Relaxed structures from a DFT study of Al on Se's site in free-standing monolayer 2H-WSe2

They can include metastable forms and reference structures, such as a clean host or a free molecule. Learned potentials proposed many of the starting structures, and made any amorphous part.

A slab (AlSe71W36, charge +1), relaxed in r2SCAN+rVV10:
108
Lattice="19.7951 0 0 -9.8975 17.143 0 0 0 19" pbc="T T F"
Se 0.004 1.902 7.209
Se 3.289 1.928 7.378
Se 6.598 1.911 7.438
Se 13.201 1.911 7.44
Se 16.503 1.921 7.374
Se -1.66 4.748 7.374
Se 1.67 4.74 7.376
Se 4.958 4.764 7.435
Se 14.843 4.764 7.435
Se -3.302 7.612 7.44
Se 0.005 7.617 7.422
Se 3.309 7.612 7.439
Se -1.65 10.473 7.442
Se 1.656 10.473 7.442
Se -6.604 13.331 7.438
Se -3.3 13.33 7.442
Se 0.003 13.332 7.444
Se 3.305 13.33 7.442
Se 6.609 13.329 7.439
Se 9.9 13.325 7.435
Se -8.273 16.188 7.377
Se -4.948 16.19 7.421
Se -1.647 16.192 7.442
Se 1.653 16.192 7.442
Se 4.953 16.187 7.422
Se 8.277 16.184 7.376
Se 9.9 1.909 7.452
Se 8.253 4.763 7.456
Se 11.548 4.763 7.456
Se 6.605 7.618 7.456
Se 9.9 7.617 7.461
Se 13.197 7.618 7.456
Se -4.951 10.473 7.452
Se 4.957 10.472 7.452
Se 8.252 10.471 7.456
Se 11.549 10.472 7.456
W 3.26 0.023 9.045
W 16.541 0.018 9.046
W -0.003 0.123 8.977
W -1.538 2.793 8.961
W 1.542 2.798 8.977
W 0.007 5.666 9.046
W 6.587 0.005 9.098
W 9.9 0.001 9.111
W 13.213 0.004 9.098
W 4.923 2.857 9.089
W 8.242 2.855 9.116
W 11.557 2.856 9.117
W 14.878 2.859 9.088
W 3.291 5.689 9.089
W 6.596 5.71 9.117
W 9.9 5.712 9.126
W 13.204 5.71 9.118
W 16.51 5.686 9.088
W -4.943 8.564 9.117
W -1.645 8.555 9.098
W 1.653 8.557 9.099
W 4.949 8.563 9.116
W 8.25 8.57 9.126
W 11.55 8.57 9.126
W -6.6 11.435 9.116
W -3.298 11.426 9.111
W 0.003 11.422 9.107
W 3.304 11.426 9.111
W 6.605 11.433 9.116
W 9.9 11.432 9.117
W -8.261 14.308 9.088
W -4.958 14.293 9.098
W -1.651 14.287 9.107
W 1.657 14.286 9.107
W 4.963 14.29 9.099
W 8.266 14.306 9.089
Se 3.186 1.907 10.7
Se 16.612 1.899 10.704
Se -1.587 4.665 10.704
Se 1.601 4.663 10.706
Se 0.006 7.569 10.741
Se -4.992 16.215 10.74
Se 4.995 16.211 10.741
Se -8.307 16.288 10.7
Se 8.31 16.282 10.705
Se 6.567 1.903 10.766
Se 9.899 1.902 10.779
Se 13.232 1.903 10.765
Se 4.931 4.747 10.767
Se 14.869 4.749 10.768
Se 8.243 4.756 10.786
Se 11.556 4.756 10.787
Se -3.28 7.59 10.765
Se 3.287 7.591 10.766
Se 6.594 7.613 10.787
Se 9.9 7.617 10.793
Se 13.206 7.614 10.787
Se -4.945 10.476 10.779
Se -1.645 10.462 10.769
Se 1.651 10.462 10.77
Se 4.951 10.475 10.779
Se 8.251 10.483 10.786
Se 11.55 10.483 10.786
Se -3.307 13.341 10.769
Se 0.003 13.332 10.771
Se 3.312 13.339 10.77
Se -6.612 13.361 10.766
Se 6.617 13.358 10.766
Se 9.902 13.356 10.767
Se -1.66 16.194 10.769
Se 1.665 16.194 10.769
Al -0.385 2.134 11.791

A slab (AlSe71W36, charge +1), relaxed in rev-vdW-DF2:
108
Lattice="19.8263 0 0 -9.9132 17.1701 0 0 0 19" pbc="T T F"
Se -0.003 1.909 7.203
Se 3.294 1.933 7.377
Se 6.605 1.918 7.441
Se 13.216 1.918 7.441
Se 16.526 1.933 7.377
Se -1.671 4.753 7.377
Se 1.667 4.753 7.377
Se 4.96 4.775 7.438
Se 14.861 4.775 7.437
Se -3.314 7.628 7.441
Se -0.002 7.632 7.425
Se 3.308 7.628 7.442
Se -1.658 10.493 7.445
Se 1.653 10.493 7.446
Se 9.91 13.349 7.438
Se -6.619 13.353 7.441
Se -3.31 13.354 7.445
Se -0.003 13.356 7.448
Se 3.305 13.354 7.446
Se 6.614 13.353 7.442
Se -8.288 16.213 7.377
Se -4.96 16.218 7.424
Se -1.655 16.221 7.445
Se 1.65 16.221 7.445
Se 4.954 16.218 7.425
Se 8.283 16.212 7.377
Se 9.91 1.915 7.455
Se 8.26 4.774 7.459
Se 11.561 4.774 7.459
Se 6.609 7.633 7.459
Se 9.91 7.633 7.464
Se 13.212 7.633 7.459
Se -4.964 10.492 7.455
Se 4.959 10.491 7.456
Se 8.259 10.491 7.459
Se 11.561 10.491 7.459
W -0.003 0.13 8.987
W -1.544 2.799 8.986
W 1.538 2.8 8.987
W 3.259 0.026 9.062
W 6.593 0.008 9.117
W 9.91 0.004 9.13
W 13.228 0.008 9.117
W 16.563 0.026 9.062
W 4.926 2.864 9.107
W 8.251 2.864 9.136
W 11.57 2.864 9.136
W 14.895 2.864 9.107
W -0.002 5.675 9.062
W 3.289 5.7 9.107
W 6.602 5.722 9.136
W 9.91 5.724 9.145
W 13.219 5.722 9.136
W 16.532 5.7 9.107
W -1.654 8.572 9.117
W 1.649 8.572 9.117
W 4.951 8.58 9.136
W 8.258 8.587 9.145
W 11.563 8.587 9.145
W 14.87 8.58 9.136
W -3.309 11.447 9.13
W -0.003 11.443 9.126
W 3.304 11.447 9.13
W 6.611 11.454 9.136
W 9.911 11.453 9.136
W 13.21 11.455 9.136
W -4.972 14.318 9.117
W -1.659 14.313 9.126
W 1.654 14.312 9.126
W 4.966 14.318 9.117
W 8.273 14.333 9.107
W 11.548 14.334 9.107
Se 3.187 1.911 10.735
Se 16.634 1.911 10.736
Se -1.599 4.671 10.736
Se 1.594 4.671 10.736
Se -8.323 16.316 10.735
Se 8.318 16.316 10.736
Se 6.573 1.909 10.801
Se 9.91 1.908 10.815
Se 13.247 1.91 10.801
Se 4.933 4.758 10.801
Se 8.251 4.767 10.822
Se 11.57 4.767 10.822
Se 14.888 4.759 10.801
Se -3.291 7.604 10.801
Se -0.003 7.58 10.775
Se 3.286 7.604 10.801
Se 6.599 7.629 10.822
Se 9.911 7.633 10.828
Se 13.222 7.629 10.822
Se -4.958 10.495 10.815
Se -1.653 10.481 10.804
Se 1.648 10.481 10.805
Se 4.953 10.495 10.815
Se 8.258 10.503 10.822
Se 11.563 10.503 10.822
Se -6.628 13.385 10.801
Se -3.318 13.365 10.804
Se -0.003 13.356 10.806
Se 3.313 13.365 10.805
Se 6.623 13.384 10.801
Se 9.911 13.381 10.801
Se -5.005 16.244 10.774
Se -1.668 16.223 10.804
Se 1.662 16.223 10.804
Se 5 16.244 10.775
Al -0.033 1.927 11.797

A slab (AlSe71W36, net moment 3 μB), relaxed in rev-vdW-DF2:
108
Lattice="19.8263 0 0 -9.9132 17.1701 0 0 0 19" pbc="T T F"
Se 0 1.908 7.661
Se 3.316 1.909 7.709
Se 16.511 1.909 7.71
Se -1.659 4.778 7.71
Se 1.659 4.779 7.709
Se -8.257 16.206 7.71
Se 8.257 16.206 7.71
Se 6.612 1.91 7.758
Se 9.913 1.909 7.769
Se 13.214 1.91 7.759
Se 4.959 4.772 7.757
Se 8.262 4.77 7.769
Se 11.564 4.77 7.769
Se 14.867 4.771 7.757
Se -3.308 7.633 7.759
Se 0 7.634 7.754
Se 3.308 7.633 7.758
Se 6.61 7.632 7.769
Se 9.913 7.631 7.773
Se 13.216 7.632 7.769
Se -4.958 10.492 7.77
Se -1.653 10.494 7.763
Se 1.653 10.494 7.763
Se 4.958 10.492 7.769
Se 8.261 10.492 7.769
Se 11.565 10.491 7.769
Se -6.609 13.351 7.759
Se -3.303 13.353 7.763
Se 0 13.355 7.767
Se 3.303 13.353 7.763
Se 6.608 13.351 7.759
Se 9.913 13.351 7.757
Se -4.954 16.215 7.754
Se -1.65 16.216 7.763
Se 1.65 16.216 7.763
Se 4.954 16.215 7.755
W 0 0.031 9.357
W 3.281 0.014 9.408
W 6.606 0.003 9.438
W 9.913 -0.001 9.447
W 13.22 0.003 9.439
W 16.546 0.013 9.409
W -1.625 2.846 9.357
W 1.626 2.847 9.356
W 4.943 2.857 9.426
W 8.257 2.861 9.448
W 11.569 2.861 9.449
W 14.883 2.857 9.427
W -3.294 5.714 9.427
W 0 5.696 9.408
W 3.293 5.714 9.426
W 6.607 5.722 9.446
W 13.22 5.722 9.447
W -4.954 8.582 9.449
W -1.654 8.582 9.439
W 1.653 8.582 9.438
W 4.954 8.582 9.448
W -3.304 11.447 9.447
W 0 11.444 9.446
W 3.304 11.447 9.447
W 9.913 11.449 9.447
W -6.61 11.45 9.449
W 6.61 11.45 9.448
W -8.263 14.323 9.427
W -4.96 14.309 9.439
W -1.654 14.31 9.446
W 1.654 14.309 9.446
W 4.96 14.309 9.439
W 8.264 14.322 9.427
W 9.913 5.722 9.453
W 8.26 8.586 9.453
W 11.566 8.586 9.453
Se 3.248 1.908 11.09
Se 6.59 1.908 11.12
Se 9.913 1.907 11.128
Se 13.236 1.908 11.12
Se 16.579 1.907 11.091
Se -1.623 4.72 11.091
Se 1.623 4.72 11.09
Se 4.942 4.761 11.113
Se 8.256 4.767 11.131
Se 11.57 4.767 11.131
Se 14.884 4.761 11.114
Se -3.295 7.615 11.12
Se 0 7.604 11.103
Se 3.295 7.615 11.12
Se 6.604 7.628 11.131
Se 9.913 7.631 11.134
Se 13.222 7.628 11.131
Se -4.956 10.493 11.128
Se -1.651 10.486 11.125
Se 1.651 10.486 11.125
Se 4.956 10.493 11.128
Se 8.261 10.498 11.131
Se 11.565 10.498 11.131
Se -6.618 13.371 11.12
Se -3.31 13.359 11.125
Se 0 13.355 11.126
Se 3.309 13.359 11.125
Se 6.618 13.371 11.12
Se 9.913 13.372 11.113
Se -4.98 16.23 11.103
Se -1.659 16.219 11.125
Se 1.658 16.219 11.125
Se 4.98 16.23 11.104
Se -8.29 16.267 11.091
Se 8.289 16.266 11.091
Al 0.002 1.91 11.339

A slab (AlSe71W36, charge -1), relaxed in rev-vdW-DF2:
108
Lattice="19.8263 0 0 -9.9132 17.1701 0 0 0 19" pbc="T T F"
Se 3.345 1.889 7.802
Se 6.622 1.904 7.832
Se 9.912 1.906 7.84
Se 13.202 1.904 7.829
Se 16.48 1.889 7.798
Se -1.657 4.815 7.798
Se 1.655 4.815 7.8
Se 4.957 4.769 7.839
Se 8.262 4.768 7.838
Se 11.563 4.769 7.838
Se 14.868 4.771 7.838
Se -3.309 7.646 7.829
Se 0 7.646 7.834
Se 3.308 7.645 7.829
Se 6.609 7.632 7.837
Se 9.913 7.631 7.841
Se 13.217 7.633 7.837
Se -4.955 10.495 7.84
Se -1.652 10.5 7.833
Se 1.651 10.5 7.833
Se 4.955 10.494 7.838
Se 8.26 10.492 7.837
Se 11.567 10.493 7.838
Se -6.599 13.344 7.832
Se 6.599 13.344 7.829
Se -3.3 13.353 7.835
Se -0.001 13.355 7.838
Se 3.298 13.352 7.833
Se 9.914 13.354 7.839
Se -8.224 16.191 7.802
Se -4.945 16.21 7.838
Se -1.648 16.213 7.836
Se 1.646 16.213 7.834
Se 4.944 16.209 7.835
Se 8.223 16.191 7.8
Se 0 1.907 7.937
W 6.621 -0.001 9.517
W 13.204 -0.001 9.514
W 4.97 2.846 9.509
W 14.856 2.845 9.505
W 1.76 2.924 9.482
W 8.262 2.86 9.52
W 11.563 2.86 9.519
W 18.066 2.924 9.478
W -3.297 5.744 9.505
W -0.001 5.732 9.503
W 3.297 5.743 9.506
W 6.612 5.725 9.517
W 9.913 5.721 9.52
W 13.214 5.726 9.516
W -4.956 8.588 9.518
W -1.658 8.597 9.513
W 1.657 8.597 9.513
W 4.955 8.588 9.518
W 8.259 8.586 9.519
W 11.567 8.586 9.519
W -6.607 11.446 9.52
W -3.3 11.449 9.519
W 0 11.448 9.517
W 3.3 11.449 9.517
W 6.606 11.446 9.518
W 9.913 11.443 9.517
W -8.24 14.306 9.508
W -4.95 14.298 9.517
W -1.651 14.308 9.519
W 1.651 14.308 9.518
W 4.949 14.298 9.514
W 8.241 14.305 9.506
W 9.913 17.045 9.482
W -6.603 17.167 9.508
W -0.001 17.166 9.52
W 6.601 17.168 9.504
Al -0.002 1.909 10.968
Se 3.307 1.901 11.201
Se 6.611 1.905 11.202
Se 9.913 1.905 11.2
Se 13.215 1.904 11.199
Se 16.519 1.902 11.197
Se -1.648 4.776 11.196
Se 1.647 4.779 11.197
Se 4.951 4.768 11.182
Se 8.259 4.769 11.2
Se 11.567 4.769 11.199
Se 14.875 4.767 11.18
Se -3.303 7.635 11.198
Se 0 7.637 11.185
Se 3.302 7.636 11.198
Se 6.607 7.631 11.199
Se 9.913 7.631 11.198
Se 13.219 7.631 11.199
Se -4.954 10.494 11.199
Se -1.651 10.496 11.2
Se 1.651 10.496 11.2
Se 4.954 10.494 11.198
Se 8.26 10.495 11.199
Se 11.565 10.494 11.2
Se -6.605 13.353 11.201
Se -3.301 13.354 11.202
Se 0 13.354 11.198
Se 3.301 13.354 11.2
Se 6.604 13.354 11.198
Se 9.913 13.361 11.183
Se -8.254 16.218 11.2
Se -4.953 16.214 11.189
Se -1.65 16.214 11.202
Se 1.65 16.213 11.201
Se 4.952 16.214 11.185
Se 8.251 16.217 11.197

A slab (AlSe71W36, charge -2, net moment 1 μB), relaxed in rev-vdW-DF2:
108
Lattice="19.8263 0 0 -9.9132 17.1701 0 0 0 19" pbc="T T F"
Se 0.001 1.907 7.788
Se 3.328 1.891 7.777
Se 6.616 1.903 7.816
Se 9.913 1.905 7.827
Se 13.212 1.902 7.815
Se 16.501 1.891 7.778
Se -1.649 4.797 7.777
Se 1.648 4.796 7.779
Se 4.955 4.768 7.814
Se 8.26 4.767 7.827
Se 11.566 4.767 7.827
Se 14.872 4.768 7.814
Se -3.303 7.639 7.815
Se 0 7.645 7.807
Se 3.303 7.638 7.815
Se 6.607 7.632 7.827
Se 9.913 7.631 7.831
Se 13.22 7.632 7.827
Se -4.954 10.494 7.826
Se -1.651 10.499 7.82
Se 1.652 10.499 7.82
Se 4.955 10.494 7.825
Se 8.259 10.495 7.827
Se 11.567 10.495 7.827
Se -6.601 13.352 7.815
Se -3.298 13.352 7.82
Se 0 13.354 7.823
Se 3.298 13.352 7.82
Se 6.601 13.351 7.815
Se 9.914 13.358 7.814
Se -8.236 16.207 7.779
Se -4.945 16.209 7.808
Se -1.647 16.212 7.821
Se 1.647 16.212 7.82
Se 4.945 16.209 7.808
Se 8.234 16.205 7.776
W 1.668 2.867 9.437
W 18.162 2.871 9.437
W 9.91 17.154 9.438
W 3.312 -0.002 9.474
W 4.953 2.85 9.482
W 14.874 2.849 9.481
W 8.26 2.856 9.505
W 11.568 2.856 9.505
W -3.292 5.725 9.481
W -0.002 5.731 9.473
W 3.292 5.725 9.481
W 6.604 5.721 9.501
W 9.913 5.72 9.508
W 13.222 5.721 9.501
W -4.951 8.586 9.504
W -1.65 8.592 9.495
W 1.65 8.592 9.495
W 4.951 8.586 9.504
W 8.259 8.587 9.508
W 11.568 8.587 9.508
W -3.3 11.449 9.504
W 0 11.449 9.503
W 3.301 11.449 9.504
W -6.605 11.451 9.504
W 6.605 11.451 9.504
W 9.913 11.453 9.501
W -8.252 14.319 9.481
W -4.949 14.307 9.496
W -1.65 14.307 9.504
W 1.65 14.307 9.504
W 4.949 14.307 9.495
W 8.253 14.318 9.481
W -3.299 17.164 9.496
W 0 17.165 9.505
W 3.299 17.164 9.496
W 6.603 17.166 9.473
Al 0.001 1.906 11.224
Se 3.259 1.905 11.158
Se 6.593 1.903 11.177
Se 9.914 1.904 11.185
Se 13.234 1.903 11.176
Se 16.57 1.904 11.155
Se -1.626 4.732 11.156
Se 1.625 4.731 11.154
Se 4.936 4.758 11.164
Se 8.254 4.766 11.184
Se 11.572 4.765 11.183
Se 14.89 4.757 11.163
Se -3.292 7.62 11.175
Se 0 7.622 11.168
Se 3.293 7.619 11.175
Se 6.602 7.628 11.183
Se 9.913 7.631 11.186
Se 13.224 7.627 11.183
Se -4.954 10.494 11.184
Se -1.65 10.491 11.183
Se 1.651 10.491 11.183
Se 4.954 10.494 11.184
Se 8.261 10.501 11.183
Se 11.565 10.501 11.183
Se -6.613 13.371 11.176
Se -3.305 13.357 11.184
Se 0 13.354 11.185
Se 3.305 13.357 11.184
Se 6.613 13.37 11.175
Se 9.914 13.379 11.164
Se -4.965 16.221 11.169
Se -1.654 16.215 11.184
Se 1.654 16.215 11.184
Se 4.965 16.221 11.167
Se -8.282 16.26 11.154
Se 8.28 16.257 11.157
